Relaxed structures from a DFT study of interstitial Al in Al6Re (Cmcm)

They can include metastable forms and reference structures, such as a clean host or a free molecule. Learned potentials proposed many of the starting structures, and made any amorphous part.

A periodic cell (96 Al and 16 Re atoms), relaxed in r2SCAN:
112
Lattice="0 13.1459 0 -7.59 6.573 -8.9986 -7.59 -6.573 8.9986" pbc="T T T"
Al -7.59 12.276 -8.092
Al -7.59 18.849 -8.092
Al -8.961 7.938 -6.749
Al -6.219 7.938 -6.749
Re -7.59 10.141 -6.749
Al -8.961 14.511 -6.749
Al -6.219 14.511 -6.749
Re -7.59 16.714 -6.749
Al -7.59 5.703 -5.406
Al -7.59 12.276 -5.406
Al -8.921 3.287 -4.499
Al -6.259 3.286 -4.499
Al -10.055 6.573 -4.499
Al -5.125 6.573 -4.499
Al -8.921 9.859 -4.499
Al -6.259 9.859 -4.499
Al -10.055 13.146 -4.499
Al -5.125 13.146 -4.499
Al -11.385 4.156 -3.593
Al -3.795 4.156 -3.593
Al -7.59 7.443 -3.593
Al -11.385 10.729 -3.593
Al -3.795 10.729 -3.593
Al -7.59 14.015 -3.593
Al -12.756 1.921 -2.25
Al -10.014 1.921 -2.25
Al -5.166 1.921 -2.25
Al -2.424 1.921 -2.25
Re -7.59 3.005 -2.25
Al -8.961 5.207 -2.25
Al -6.219 5.207 -2.25
Re -11.385 6.292 -2.25
Re -3.795 6.292 -2.25
Al -12.756 8.494 -2.25
Al -10.014 8.494 -2.25
Al -5.166 8.494 -2.25
Al -2.424 8.494 -2.25
Re -7.59 9.578 -2.25
Al -8.961 11.781 -2.25
Al -6.219 11.78 -2.25
Re -11.385 12.865 -2.25
Re -3.795 12.865 -2.25
Al -7.59 0.87 -0.906
Al -11.385 4.156 -0.907
Al -3.795 4.156 -0.906
Al -7.59 7.443 -0.906
Al -11.385 10.729 -0.907
Al -3.795 10.729 -0.906
Al -12.716 0 0
Al -10.055 0 0
Al -5.125 0 0
Al -2.465 0 0
Al -13.85 3.286 0
Al -8.921 3.287 0
Al -6.26 3.287 0
Al -1.33 3.287 0
Al -12.716 6.573 0
Al -10.055 6.573 0
Al -5.125 6.573 0
Al -2.465 6.573 0
Al -13.85 9.859 0
Al -8.921 9.859 0
Al -6.26 9.859 0
Al -1.33 9.859 0
Al -11.385 2.417 0.907
Al -3.795 2.417 0.906
Al -7.59 5.703 0.906
Al -11.385 8.99 0.907
Al -3.795 8.99 0.906
Al -7.59 12.276 0.906
Re -11.385 0.281 2.25
Re -3.795 0.281 2.25
Al -8.961 1.365 2.25
Al -6.219 1.365 2.25
Re -7.59 3.568 2.25
Al -12.756 4.652 2.25
Al -10.014 4.652 2.25
Al -5.166 4.652 2.25
Al -2.424 4.652 2.25
Re -11.385 6.854 2.25
Re -3.795 6.854 2.25
Al -8.961 7.938 2.25
Al -6.219 7.938 2.25
Re -7.59 10.141 2.25
Al -12.756 11.225 2.25
Al -10.014 11.225 2.25
Al -5.166 11.225 2.25
Al -2.424 11.225 2.25
Al -7.59 -0.87 3.593
Al -11.385 2.417 3.593
Al -3.795 2.417 3.593
Al -7.59 5.703 3.593
Al -11.385 8.99 3.593
Al -3.795 8.99 3.593
Al -8.921 -3.286 4.499
Al -6.26 -3.287 4.499
Al -10.055 0 4.499
Al -5.125 0 4.499
Al -8.921 3.287 4.499
Al -6.26 3.287 4.499
Al -10.055 6.573 4.499
Al -5.125 6.573 4.499
Al -7.59 0.87 5.406
Al -7.59 7.443 5.406
Re -7.59 -3.568 6.749
Al -8.961 -1.365 6.749
Al -6.219 -1.365 6.749
Re -7.59 3.005 6.749
Al -8.961 5.208 6.749
Al -6.219 5.208 6.749
Al -7.59 -5.703 8.092
Al -7.59 0.87 8.092

A periodic cell (97 Al and 16 Re atoms), relaxed in r2SCAN:
113
Lattice="0 13.1459 0 -7.59 6.573 -8.9986 -7.59 -6.573 8.9986" pbc="T T T"
Al -7.574 18.775 -8.302
Al -7.595 12.37 -7.944
Re -7.574 10.084 -6.827
Re -7.58 16.71 -6.772
Al -8.962 14.522 -6.696
Al -6.204 14.525 -6.731
Al -8.983 7.897 -6.633
Al -6.166 7.888 -6.633
Al -7.578 5.713 -5.465
Al -7.573 12.163 -5.296
Al -8.913 3.313 -4.515
Al -10.052 6.543 -4.505
Al -5.119 6.605 -4.496
Al -8.924 9.835 -4.503
Al -6.255 9.807 -4.505
Al -10.063 13.131 -4.483
Al -5.11 13.183 -4.483
Al -6.269 16.426 -4.52
Al -11.306 4.149 -3.569
Al -3.91 4.233 -3.634
Al -7.595 7.448 -3.61
Al -11.388 10.739 -3.596
Al -3.854 10.774 -3.637
Al -7.607 14.038 -3.611
Al -10.033 1.916 -2.252
Al -2.617 2.21 -2.309
Re -7.593 3.021 -2.255
Al -8.933 5.23 -2.253
Al -6.251 5.242 -2.26
Re -11.346 6.306 -2.256
Re -3.827 6.331 -2.253
Al -12.736 8.46 -2.251
Al -10.01 8.511 -2.257
Al -5.157 8.525 -2.251
Al -2.413 8.466 -2.253
Re -7.584 9.59 -2.253
Al -6.208 11.815 -2.254
Re -11.422 12.871 -2.253
Re -3.68 12.921 -2.254
Al -12.858 1.878 -2.245
Al -5.238 1.883 -2.249
Al -8.967 11.788 -2.249
Al -7.605 0.898 -0.891
Al -11.299 4.156 -0.932
Al -3.905 4.207 -0.908
Al -7.591 7.443 -0.903
Al -11.386 10.735 -0.915
Al -3.849 10.769 -0.878
Al -13.76 3.71 -0.058
Al -12.736 -0.001 0.001
Al -5.109 0.034 -0.026
Al -2.424 0.012 0.026
Al -8.914 3.306 0.007
Al -6.269 3.296 0.01
Al -1.417 3.674 -0.046
Al -12.711 6.489 0.01
Al -2.451 6.523 0.011
Al -10.052 6.558 -0.005
Al -5.121 6.586 -0.006
Al -13.837 9.84 -0.013
Al -8.925 9.825 -0.003
Al -6.256 9.81 -0.001
Al -1.326 9.777 0.01
Al -10.064 13.137 -0.024
Al -15.097 1.559 0.064
Al -7.576 12.16 0.785
Al -11.432 2.428 0.906
Al -3.764 2.447 0.91
Al -11.388 8.976 0.895
Al -3.769 8.959 0.887
Al -7.582 5.719 0.964
Al -8.982 7.897 2.138
Al -6.169 7.889 2.143
Al -5.14 11.211 2.13
Re -11.355 0.274 2.235
Re -3.804 0.282 2.234
Al -8.961 1.374 2.184
Al -6.204 1.38 2.217
Al -12.76 11.239 2.248
Al -10.025 11.204 2.155
Al -2.402 11.236 2.218
Re -7.582 3.563 2.262
Al -2.434 4.633 2.34
Al -9.992 4.664 2.268
Al -5.172 4.667 2.257
Re -3.767 6.847 2.259
Re -11.395 6.853 2.253
Re -7.576 10.085 2.317
Al -12.73 4.638 2.363
Al -7.588 -0.776 3.434
Al -11.358 2.39 3.597
Al -3.795 2.397 3.605
Al -11.342 9.003 3.597
Al -3.832 9.005 3.579
Al -7.576 5.621 3.796
Al -8.998 -2.894 4.531
Al -6.171 -2.888 4.546
Al -5.119 -0.081 4.478
Al -10.036 -0.048 4.479
Al -8.917 3.196 4.475
Al -6.247 3.259 4.501
Al -10.007 6.592 4.47
Al -5.147 6.579 4.495
Al -7.53 8.108 4.464
Al -7.575 0.814 5.398
Re -7.636 -3.588 6.748
Al -8.978 -1.304 6.744
Al -6.214 -1.309 6.739
Re -7.552 2.914 6.742
Al -9.144 4.804 6.728
Al -6.29 5.197 6.745
Al -8.289 7.109 6.787
Al -7.576 0.82 8.096

A periodic cell (97 Al and 16 Re atoms), relaxed in r2SCAN:
113
Lattice="0 13.1459 0 -7.59 6.573 -8.9986 -7.59 -6.573 8.9986" pbc="T T T"
Al -7.624 12.249 -8.096
Al -7.636 18.868 -8.089
Al -6.252 14.498 -6.859
Al -8.99 14.523 -6.766
Re -7.587 16.713 -6.752
Al -8.958 7.918 -6.651
Al -6.221 7.953 -6.741
Re -7.627 10.133 -6.731
Al -7.595 5.688 -5.389
Al -7.554 12.288 -5.405
Al -10.058 6.542 -4.494
Al -5.145 6.552 -4.485
Al -8.919 9.848 -4.473
Al -6.246 9.86 -4.496
Al -3.877 11.41 -4.548
Al -10.069 13.168 -4.504
Al -6.271 16.349 -4.508
Al -8.93 16.412 -4.493
Al -5.222 13.56 -4.44
Al -3.816 4.105 -3.593
Al -11.39 4.158 -3.596
Al -7.596 7.449 -3.583
Al -11.377 10.755 -3.605
Al -7.68 14.013 -3.563
Al -3.104 10.395 -2.255
Al -10.049 1.944 -2.244
Al -12.73 1.955 -2.241
Al -5.177 1.978 -2.242
Al -2.414 1.983 -2.243
Re -7.636 3.02 -2.243
Al -8.972 5.224 -2.242
Al -6.246 5.174 -2.244
Re -3.84 6.201 -2.243
Re -11.398 6.303 -2.243
Al -2.247 8.09 -2.239
Al -12.774 8.528 -2.243
Al -10.015 8.502 -2.245
Al -5.102 8.483 -2.243
Re -7.56 9.585 -2.244
Al -6.124 11.737 -2.246
Al -8.949 11.775 -2.244
Re -3.756 12.845 -2.244
Re -11.389 12.88 -2.243
Al -7.679 0.865 -0.925
Al -3.816 4.103 -0.895
Al -11.389 4.16 -0.889
Al -7.595 7.451 -0.902
Al -11.376 10.754 -0.884
Al -12.713 -0.002 0.022
Al -10.069 0.024 0.018
Al -5.222 0.408 -0.046
Al -2.391 0.391 -0.032
Al -6.272 3.204 0.023
Al -1.355 3.238 0.022
Al -13.863 3.313 0.001
Al -8.93 3.262 0.007
Al -12.727 6.521 0.009
Al -10.058 6.545 0.006
Al -5.145 6.549 -0.001
Al -2.475 6.487 0.024
Al -8.919 9.847 -0.014
Al -13.872 9.895 -0.015
Al -6.246 9.863 0.008
Al -1.382 9.876 0.033
Al -3.87 11.404 0.052
Al -3.817 8.911 0.707
Al -11.408 8.876 0.798
Al -7.596 5.686 0.9
Al -7.557 12.29 0.92
Al -11.403 2.429 0.97
Al -3.802 2.511 1.067
Al -12.815 4.602 2.142
Al -10 4.611 2.14
Re -3.817 0.225 2.184
Re -3.811 6.85 2.238
Al -8.958 7.918 2.163
Al -6.221 7.954 2.25
Re -7.627 10.133 2.244
Al -12.778 11.239 2.232
Al -10.021 11.235 2.198
Re -11.401 0.277 2.274
Al -8.99 1.377 2.281
Re -7.588 3.568 2.266
Al -5.188 4.667 2.282
Al -2.431 4.661 2.316
Re -11.408 6.797 2.329
Al -6.252 1.352 2.372
Al -5.224 11.175 2.365
Al -2.41 11.184 2.369
Al -11.389 9.083 3.446
Al -3.811 9.003 3.54
Al -7.624 -0.899 3.612
Al -7.632 5.727 3.598
Al -3.817 2.301 3.715
Al -11.408 2.341 3.804
Al -6.272 -3.267 4.509
Al -10.066 -0.085 4.49
Al -5.136 -0.051 4.503
Al -8.971 3.302 4.478
Al -6.282 3.321 4.527
Al -5.123 6.577 4.491
Al -9.978 6.961 4.546
Al -8.943 9.81 4.49
Al -7.541 0.911 5.376
Al -7.485 7.503 5.398
Re -7.565 -3.528 6.755
Al -8.979 -1.393 6.755
Al -6.234 -1.334 6.754
Re -7.711 3.061 6.755
Al -6.154 5.17 6.754
Al -8.775 5.497 6.773
Al -7.483 -5.635 8.124
Al -7.539 0.912 8.136

A periodic cell (97 Al and 16 Re atoms), relaxed in r2SCAN:
113
Lattice="0 13.1459 0 -7.59 6.573 -8.9986 -7.59 -6.573 8.9986" pbc="T T T"
Al -7.598 12.297 -8.04
Al -7.628 18.888 -8.041
Al -8.965 7.923 -6.774
Al -6.208 7.959 -6.797
Re -7.609 10.107 -6.779
Al -9.022 14.563 -6.84
Re -7.462 16.685 -6.762
Al -6.454 14.189 -6.404
Al -7.665 5.713 -5.299
Al -7.718 12.064 -5.232
Al -6.214 3.278 -4.472
Al -10.061 6.674 -4.492
Al -8.914 9.623 -4.489
Al -6.231 9.793 -4.523
Al -5.151 12.746 -4.542
Al -10.077 13.278 -4.528
Al -8.914 16.363 -4.537
Al -5.15 6.824 -4.438
Al -3.836 4.32 -3.846
Al -7.518 14.053 -3.669
Al -11.383 4.176 -3.641
Al -11.35 10.659 -3.515
Al -3.839 10.584 -3.41
Al -7.607 7.368 -3.29
Al -8.943 11.839 -2.575
Al -12.753 1.9 -2.252
Re -7.603 3 -2.262
Al -8.974 5.186 -2.325
Al -6.212 5.187 -2.299
Re -11.382 6.294 -2.264
Re -3.806 6.315 -2.25
Al -12.751 8.495 -2.25
Re -7.534 9.635 -2.255
Re -11.383 12.846 -2.27
Re -3.774 12.919 -2.327
Al -10.01 1.894 -2.235
Al -5.181 1.957 -2.182
Al -2.391 1.973 -2.156
Al -2.424 8.488 -2.221
Al -6.223 11.842 -2.247
Al -5.204 8.485 -2.066
Al -9.946 8.491 -1.964
Al -7.607 0.829 -0.956
Al -3.793 4.13 -1.008
Al -11.429 4.152 -0.967
Al -11.42 10.637 -0.764
Al -3.707 10.881 -0.784
Al -8.788 10.584 -0.252
Al -7.744 8.046 -0.206
Al -13.911 10.062 -0.131
Al -2.457 0.067 -0.017
Al -13.859 3.292 -0.023
Al -8.915 3.315 -0.026
Al -6.261 3.293 -0.016
Al -1.33 3.342 -0.018
Al -10.032 6.422 -0.017
Al -5.145 6.492 -0.007
Al -2.465 6.5 -0.012
Al -12.695 6.64 0.014
Al -1.321 9.837 0.015
Al -6.17 10.147 -0.016
Al -12.708 13.123 -0.017
Al -10.037 13.087 -0.014
Al -5.142 13.138 -0.016
Al -11.379 2.428 0.837
Al -7.577 5.652 0.802
Al -3.817 8.91 0.783
Al -3.793 2.42 0.865
Al -10.104 8.851 0.971
Al -7.548 -0.717 1.102
Al -12.394 9.296 1.834
Al -9.986 4.67 2.144
Re -7.727 10.051 2.132
Re -3.805 0.276 2.222
Re -11.341 0.371 2.241
Re -7.559 3.542 2.23
Al -5.145 4.633 2.201
Al -12.762 4.654 2.158
Re -3.795 6.845 2.238
Al -6.19 7.923 2.196
Al -2.395 11.224 2.233
Al -8.953 1.406 2.262
Al -6.2 1.372 2.288
Al -2.427 4.631 2.263
Re -11.393 6.928 2.279
Al -10.149 11.244 2.323
Al -5.173 11.209 2.309
Al -12.939 -1.502 2.511
Al -8.839 7.737 2.812
Al -11.363 2.543 3.513
Al -3.809 9.034 3.499
Al -3.799 2.431 3.555
Al -7.449 5.624 3.609
Al -7.6 -1.03 3.714
Al -11.327 8.399 4.423
Al -6.283 9.772 4.449
Al -8.981 -3.273 4.522
Al -5.128 -0.002 4.486
Al -10.058 0.061 4.5
Al -6.251 3.228 4.499
Al -8.934 3.391 4.494
Al -10.022 6.096 4.483
Al -5.105 6.606 4.498
Al -7.593 0.902 5.348
Al -7.67 7.432 5.401
Al -6.211 5.216 6.631
Re -7.572 -3.553 6.725
Al -8.968 -1.358 6.686
Al -6.219 -1.343 6.694
Re -7.621 3.009 6.734
Al -8.928 5.226 6.833
Al -7.558 -5.68 8.093
Al -7.593 0.844 8.054

A periodic cell (97 Al and 16 Re atoms), relaxed in r2SCAN:
113
Lattice="0 13.1459 0 -7.59 6.573 -8.9986 -7.59 -6.573 8.9986" pbc="T T T"
Al -7.657 18.825 -8.172
Al -7.569 12.365 -7.792
Al -6.232 7.893 -7.078
Al -8.953 7.89 -6.75
Re -7.642 10.097 -6.758
Al -8.963 14.546 -6.801
Al -6.202 14.545 -6.828
Re -7.572 16.732 -6.764
Al -7.569 5.757 -5.459
Al -6.387 9.148 -4.755
Al -7.432 11.686 -4.709
Al -10.033 6.593 -4.519
Al -5.138 6.646 -4.517
Al -9.006 9.585 -4.519
Al -10.031 13.241 -4.511
Al -5.144 13.31 -4.52
Al -8.914 16.44 -4.519
Al -6.261 16.417 -4.529
Al -3.797 4.159 -3.667
Al -11.359 10.823 -3.721
Al -7.598 14.081 -3.702
Al -11.383 4.166 -3.638
Al -5.071 10.881 -3.532
Al -7.627 7.303 -3.401
Al -2.782 10.436 -2.667
Al -5.189 1.916 -2.359
Re -7.449 9.681 -2.371
Al -2.414 1.932 -2.345
Al -10.03 1.954 -2.302
Re -7.616 3.044 -2.273
Re -3.834 6.216 -2.262
Re -11.37 6.309 -2.281
Al -12.781 8.508 -2.27
Al -8.985 11.81 -2.307
Re -11.38 12.888 -2.265
Al -12.749 1.955 -2.24
Al -8.975 5.214 -2.214
Al -6.222 5.181 -2.241
Al -10.003 8.523 -2.194
Al -5.027 8.488 -2.18
Re -3.783 12.804 -2.223
Al -2.236 8.088 -1.994
Al -6.336 11.995 -1.691
Al -3.812 4.043 -0.99
Al -11.366 10.698 -1.004
Al -7.726 0.962 -0.895
Al -11.376 4.155 -0.948
Al -7.576 7.616 -0.789
Al -8.893 9.96 -0.054
Al -3.849 11.332 -0.079
Al -2.434 0.413 -0.046
Al -5.154 0.49 -0.02
Al -6.241 3.195 -0.009
Al -8.925 3.358 -0.003
Al -1.355 3.366 -0.027
Al -13.852 3.536 0.007
Al -12.704 6.486 0.003
Al -5.117 6.526 -0.004
Al -10.048 6.588 -0.016
Al -13.852 9.941 -0.041
Al -6.195 9.859 0.02
Al -1.371 9.881 0.024
Al -12.689 13.028 -0.033
Al -10.07 13.127 -0.005
Al -2.436 6.336 0.058
Al -3.75 8.84 0.65
Al -7.583 5.684 0.845
Al -11.383 8.983 0.855
Al -7.506 12.3 0.899
Al -11.416 2.5 0.981
Al -3.746 2.575 1.086
Al -8.964 1.371 2.128
Re -3.811 0.24 2.169
Re -11.383 0.313 2.226
Re -7.554 3.578 2.231
Al -10.015 4.665 2.245
Re -3.78 6.844 2.245
Re -11.383 6.865 2.231
Al -8.957 7.93 2.19
Al -6.208 7.945 2.184
Re -7.604 10.139 2.222
Al -10.013 11.259 2.244
Al -6.248 1.36 2.331
Al -5.162 4.671 2.275
Al -5.195 11.186 2.34
Al -2.404 11.203 2.314
Al -12.755 11.265 2.261
Al -2.382 4.674 2.429
Al -12.82 4.668 2.531
Al -11.336 9.007 3.529
Al -3.793 9.03 3.487
Al -7.618 -0.881 3.591
Al -7.582 5.742 3.551
Al -3.879 2.278 3.712
Al -11.345 2.522 3.731
Al -8.855 3.098 4.366
Al -5.129 -0.055 4.479
Al -10.057 0.037 4.478
Al -6.265 3.322 4.511
Al -10.07 6.52 4.51
Al -5.121 6.66 4.483
Al -6.256 9.817 4.477
Al -8.907 9.866 4.473
Al -7.547 0.845 5.452
Al -7.578 7.435 5.454
Re -7.566 -3.521 6.716
Al -8.968 -1.372 6.697
Al -6.21 -1.337 6.721
Re -7.713 3.047 6.733
Al -6.153 5.169 6.655
Al -8.722 5.544 7.09
Al -7.51 0.872 8.195
Al -7.458 -5.478 8.262

A periodic cell (97 Al and 16 Re atoms), relaxed in r2SCAN:
113
Lattice="0 13.1459 0 -7.59 6.573 -8.9986 -7.59 -6.573 8.9986" pbc="T T T"
Al -7.563 18.791 -8.112
Al -7.541 12.339 -8.019
Al -8.954 7.912 -6.751
Re -7.606 10.129 -6.751
Al -8.95 14.513 -6.78
Al -6.224 7.929 -6.726
Re -7.572 16.695 -6.739
Al -6.187 14.515 -6.605
Al -7.599 5.698 -5.412
Al -7.687 12.223 -5.37
Al -6.231 3.338 -4.505
Al -10.058 6.571 -4.509
Al -5.119 6.586 -4.513
Al -8.924 9.8 -4.504
Al -6.25 9.922 -4.501
Al -5.22 12.855 -4.528
Al -10.045 13.241 -4.497
Al -8.925 16.434 -4.516
Al -3.794 4.219 -3.715
Al -7.556 14.056 -3.665
Al -7.585 7.46 -3.621
Al -11.364 4.123 -3.489
Al -11.319 10.6 -3.445
Al -3.856 10.571 -3.4
Re -3.673 12.954 -2.371
Al -9.951 1.871 -2.332
Al -5.214 1.93 -2.311
Re -7.592 3.014 -2.265
Al -6.226 5.224 -2.294
Re -11.371 6.325 -2.254
Re -3.809 6.32 -2.269
Al -12.767 8.481 -2.307
Re -7.584 9.587 -2.261
Al -8.988 11.789 -2.261
Re -11.495 12.89 -2.296
Al -8.97 5.223 -2.247
Al -9.997 8.491 -2.233
Al -5.186 8.483 -2.231
Al -2.419 8.474 -2.229
Al -6.215 11.797 -2.168
Al -12.491 2.182 -1.795
Al -2.607 2.167 -1.786
Al -7.596 0.838 -0.974
Al -3.918 4.268 -0.853
Al -7.59 7.422 -0.944
Al -11.376 10.754 -0.789
Al -3.814 10.886 -0.774
Al -11.344 4.403 -0.658
Al -12.736 -0.001 0.033
Al -10.06 0.029 -0.034
Al -5.117 0.115 -0.043
Al -8.903 3.212 -0.044
Al -6.284 3.192 -0.023
Al -13.899 3.329 0.041
Al -1.31 3.474 0.024
Al -2.447 6.495 -0.018
Al -12.73 6.738 -0.014
Al -5.136 6.699 -0.008
Al -10.045 6.792 0.02
Al -13.825 9.715 0.034
Al -8.929 9.793 0.013
Al -6.262 9.805 0.005
Al -1.321 9.854 0.011
Al -2.434 13.126 0.019
Al -11.414 2.359 0.84
Al -7.585 12.237 0.839
Al -3.728 2.398 0.878
Al -3.772 8.978 0.891
Al -7.6 5.793 0.998
Al -11.37 9.076 1.195
Al -10.026 4.59 1.939
Al -5.149 4.609 1.97
Re -11.377 0.284 2.245
Re -3.796 0.266 2.23
Al -8.962 1.394 2.245
Re -7.585 3.587 2.213
Al -12.759 4.603 2.179
Re -11.428 6.802 2.243
Re -3.75 6.835 2.207
Re -7.591 10.149 2.237
Al -12.744 11.228 2.246
Al -10.001 11.243 2.208
Al -5.166 11.218 2.158
Al -2.427 11.203 2.247
Al -6.21 1.387 2.288
Al -2.439 4.627 2.272
Al -6.192 7.941 2.403
Al -9.019 7.952 2.505
Al -7.58 -0.831 3.511
Al -11.372 2.462 3.543
Al -3.825 2.411 3.577
Al -3.828 8.969 3.607
Al -7.563 5.772 3.727
Al -10.195 5.833 4.248
Al -4.933 5.973 4.262
Al -11.218 8.378 4.305
Al -8.931 -3.178 4.489
Al -6.245 -3.17 4.496
Al -5.117 -0.086 4.49
Al -10.047 0.016 4.492
Al -8.931 3.312 4.478
Al -6.244 3.356 4.479
Al -7.569 0.851 5.373
Al -8.849 7.498 5.533
Al -6.321 7.429 5.672
Re -7.569 -3.645 6.733
Al -8.978 -1.407 6.706
Re -7.603 2.958 6.744
Al -6.198 -1.39 6.801
Al -8.95 5.103 6.844
Al -6.192 5.043 6.925
Al -7.616 0.803 8.044
Al -7.621 -5.7 8.149

A periodic cell (97 Al and 16 Re atoms), relaxed in r2SCAN:
113
Lattice="0 13.1459 0 -7.59 6.573 -8.9986 -7.59 -6.573 8.9986" pbc="T T T"
Al -7.614 18.681 -8.367
Al -7.618 12.416 -7.931
Re -7.554 10.081 -6.849
Re -7.584 16.685 -6.772
Al -8.96 7.897 -6.704
Al -6.17 7.881 -6.678
Al -6.202 14.512 -6.742
Al -8.982 14.514 -6.589
Al -7.572 5.724 -5.53
Al -7.486 12.118 -5.305
Al -8.924 3.36 -4.529
Al -6.243 3.356 -4.534
Al -5.109 6.512 -4.541
Al -10.04 6.564 -4.537
Al -6.236 9.786 -4.539
Al -8.921 9.86 -4.538
Al -9.948 12.854 -4.538
Al -5.1 13.162 -4.507
Al -11.356 4.202 -3.722
Al -7.572 7.434 -3.657
Al -7.595 14.091 -3.74
Al -3.786 4.13 -3.563
Al -3.817 10.685 -3.565
Al -11.327 10.571 -3.42
Al -5.211 1.864 -2.364
Re -11.506 12.949 -2.39
Al -9.968 1.93 -2.325
Re -7.574 3.009 -2.284
Al -8.924 5.221 -2.322
Al -6.206 5.223 -2.259
Re -11.337 6.312 -2.292
Re -3.798 6.32 -2.303
Al -12.731 8.448 -2.26
Al -5.154 8.504 -2.297
Al -2.397 8.469 -2.32
Re -7.584 9.578 -2.3
Al -6.173 11.776 -2.288
Re -3.651 12.887 -2.286
Al -9.98 8.482 -2.232
Al -8.952 11.791 -2.214
Al -2.642 2.238 -1.926
Al -12.617 2.118 -1.712
Al -7.588 0.819 -1.024
Al -7.578 7.423 -0.967
Al -11.227 4.23 -0.914
Al -3.907 4.362 -0.756
Al -3.853 10.713 -0.822
Al -11.379 10.884 -0.808
Al -10.062 0.081 -0.074
Al -5.102 0.064 -0.06
Al -6.265 3.148 -0.051
Al -1.34 3.682 -0.066
Al -2.403 0.002 0.005
Al -8.883 3.249 -0.023
Al -13.801 3.756 -0.039
Al -12.713 6.462 -0.028
Al -10.029 6.625 -0.022
Al -2.42 6.633 -0.047
Al -5.102 6.806 -0.012
Al -1.338 9.604 0.039
Al -13.837 9.793 -0.022
Al -6.25 9.753 -0.015
Al -8.906 9.857 -0.036
Al -12.76 13.127 0
Al -3.705 2.374 0.807
Al -11.371 8.952 0.827
Al -7.572 12.252 0.837
Al -11.447 2.422 0.879
Al -7.538 5.768 0.962
Al -3.795 9.06 1.188
Al -5.132 4.588 1.901
Al -9.99 4.638 2.109
Re -11.351 0.262 2.202
Re -3.791 0.281 2.216
Al -8.941 1.381 2.225
Al -6.198 1.387 2.243
Re -7.571 3.581 2.208
Al -2.412 4.585 2.229
Re -11.4 6.845 2.212
Re -3.723 6.792 2.221
Al -8.94 7.932 2.226
Re -7.571 10.133 2.212
Al -12.746 11.213 2.164
Al -9.998 11.198 2.172
Al -5.163 11.241 2.152
Al -2.401 11.241 2.18
Al -12.707 4.628 2.312
Al -6.135 7.936 2.512
Al -7.619 -0.872 3.511
Al -3.795 2.453 3.52
Al -11.372 9.009 3.533
Al -11.336 2.388 3.57
Al -7.609 5.79 3.713
Al -4.977 5.843 4.224
Al -10.1 6.365 4.346
Al -3.932 8.381 4.271
Al -6.22 -3.141 4.459
Al -10.048 -0.01 4.453
Al -5.104 -0.035 4.451
Al -8.896 3.304 4.46
Al -6.226 3.34 4.463
Al -8.884 9.785 4.491
Al -7.567 0.853 5.314
Al -6.293 7.576 5.448
Al -8.584 7.131 6.31
Al -8.951 -1.373 6.633
Al -6.175 -1.39 6.622
Re -7.529 2.91 6.718
Re -7.582 -3.647 6.756
Al -6.338 5.183 6.8
Al -9.127 4.783 6.987
Al -7.552 0.738 7.99
Al -7.518 -5.119 8.9

A periodic cell (97 Al and 16 Re atoms), relaxed in r2SCAN:
113
Lattice="0 13.1459 0 -7.59 6.573 -8.9986 -7.59 -6.573 8.9986" pbc="T T T"
Al -7.601 18.79 -8.209
Al -7.621 12.274 -8.097
Al -6.228 7.959 -6.882
Al -6.225 14.47 -6.903
Re -7.595 10.147 -6.777
Re -7.59 16.701 -6.789
Al -8.96 7.943 -6.723
Al -8.949 14.495 -6.704
Al -7.608 5.789 -5.569
Al -7.552 12.261 -5.402
Al -5.091 6.967 -4.585
Al -6.224 16.009 -4.644
Al -8.861 3.373 -4.499
Al -10.05 6.574 -4.509
Al -6.253 9.747 -4.542
Al -8.918 9.898 -4.507
Al -10.043 13.101 -4.498
Al -5.142 13.241 -4.509
Al -3.792 4.108 -3.616
Al -11.351 4.184 -3.59
Al -7.652 7.487 -3.639
Al -11.381 10.736 -3.588
Al -3.818 10.705 -3.596
Al -7.647 13.991 -3.568
Al -6.285 5.088 -3.426
Al -12.758 1.932 -2.254
Al -5.144 1.882 -2.255
Al -2.422 1.896 -2.254
Al -10.001 1.96 -2.254
Re -7.527 3.047 -2.252
Al -8.904 5.263 -2.254
Re -3.961 6.247 -2.253
Re -11.363 6.311 -2.253
Al -2.465 8.439 -2.253
Al -12.765 8.492 -2.253
Al -10.021 8.525 -2.254
Al -5.204 8.53 -2.255
Re -7.603 9.595 -2.253
Al -8.963 11.771 -2.254
Al -6.211 11.771 -2.253
Re -3.802 12.841 -2.254
Re -11.381 12.88 -2.253
Al -6.278 5.076 -1.063
Al -7.648 0.841 -0.944
Al -3.787 4.104 -0.894
Al -11.35 4.185 -0.915
Al -7.648 7.479 -0.88
Al -11.38 10.737 -0.917
Al -3.819 10.706 -0.909
Al -5.142 0.098 0.002
Al -13.839 3.343 -0.026
Al -1.326 3.3 -0.014
Al -8.859 3.373 -0.008
Al -12.714 6.523 -0.029
Al -2.5 6.535 -0.007
Al -10.05 6.578 0.003
Al -6.254 9.743 0.036
Al -1.339 9.839 -0.018
Al -13.837 9.868 -0.02
Al -8.917 9.894 0
Al -12.712 13.108 -0.018
Al -10.043 13.101 -0.008
Al -2.48 13.123 0
Al -6.223 2.848 0.139
Al -5.092 6.972 0.078
Al -11.352 2.369 0.791
Al -11.384 8.963 0.86
Al -7.552 12.26 0.894
Al -3.717 2.395 0.962
Al -3.728 9.084 1.038
Al -7.612 5.796 1.066
Re -11.377 0.292 2.22
Al -8.949 1.35 2.197
Al -10.006 4.659 2.228
Al -5.181 4.663 2.154
Re -11.385 6.833 2.222
Al -8.961 7.946 2.224
Al -10.026 11.225 2.225
Al -5.176 11.228 2.235
Re -3.794 0.26 2.271
Re -7.589 3.555 2.28
Al -12.766 4.655 2.255
Al -2.437 4.652 2.265
Re -3.788 6.865 2.273
Re -7.594 10.147 2.271
Al -12.77 11.236 2.331
Al -2.416 11.233 2.263
Al -6.225 1.323 2.401
Al -6.229 7.96 2.379
Al -11.319 2.511 3.454
Al -11.31 8.968 3.532
Al -7.622 -0.871 3.589
Al -3.794 2.39 3.633
Al -7.6 5.64 3.707
Al -3.762 8.942 3.702
Al -8.918 -3.268 4.506
Al -6.249 -3.226 4.518
Al -5.124 -0.051 4.522
Al -10.089 -0.038 4.5
Al -8.929 3.265 4.509
Al -6.247 3.294 4.511
Al -10.07 6.549 4.491
Al -5.121 6.532 4.509
Al -7.607 0.866 5.403
Al -7.588 7.475 5.392
Re -7.599 -3.554 6.745
Al -9.02 -1.359 6.746
Al -6.232 -1.352 6.747
Re -7.603 2.998 6.745
Al -8.971 5.209 6.744
Al -6.232 5.217 6.744
Al -7.588 -5.675 8.092
Al -7.608 0.866 8.088
